Relaxed structures: Cu9Al4 with Ni on 12 of 36 Cu sites

The cell and atoms relaxed within their starting symmetry. The learned potential PET-MAD chose the sites of any additives.

The crystal (Al16Cu24Ni12), relaxed in r2SCAN:
52
Lattice="8.6204 0.009 -0.0037 0.0088 8.4819 -0.0055 -0.0036 -0.0055 8.5085" pbc="T T T"
Cu 2.71 2.747 0.199
Ni 5.93 5.744 0.203
Al 7.523 7.379 1.039
Al 1.074 1.083 1.098
Cu 4.319 4.247 1.245
Cu 7.139 1.454 1.448
Cu 1.486 7.036 1.448
Al 4.513 1.504 1.5
Al 7.142 4.071 1.535
Al 4.166 6.973 1.452
Al 1.472 4.46 1.573
Cu 2.733 0.181 2.74
Ni 0.21 2.709 2.691
Ni 8.395 5.812 2.71
Cu 2.8 2.753 2.756
Cu 5.826 5.734 2.766
Cu 5.932 8.287 2.762
Ni 8.605 8.47 2.945
Cu 5.262 3.294 3.298
Cu 3.354 5.191 3.292
Al 7.163 1.576 4.05
Al 1.476 6.926 4.048
Cu 7.353 4.241 4.244
Cu 4.312 7.233 4.242
Cu 4.304 1.25 4.257
Cu 1.269 4.237 4.253
Al 1.465 1.563 4.463
Al 7.125 6.89 4.531
Cu 5.222 5.147 5.149
Cu 3.359 3.299 5.189
Ni 0.01 8.476 5.52
Cu 5.82 2.763 5.741
Cu 2.816 5.73 5.741
Cu 5.899 0.204 5.762
Ni 8.377 2.721 5.838
Ni 0.241 5.781 5.812
Cu 2.743 8.266 5.788
Al 1.48 4.024 6.933
Al 7.089 4.55 6.924
Al 4.109 1.507 7.005
Al 4.616 6.916 7.003
Cu 1.476 1.442 7.055
Ni 7.178 7.072 7.075
Cu 4.308 4.236 7.25
Al 7.555 1.046 7.424
Al 1.035 7.41 7.428
Cu 5.928 2.755 8.293
Cu 2.716 5.752 8.294
Ni 5.605 0.018 8.498
Ni 8.614 2.952 8.497
Ni 0.014 5.507 8.495
Ni 2.998 8.469 8.491
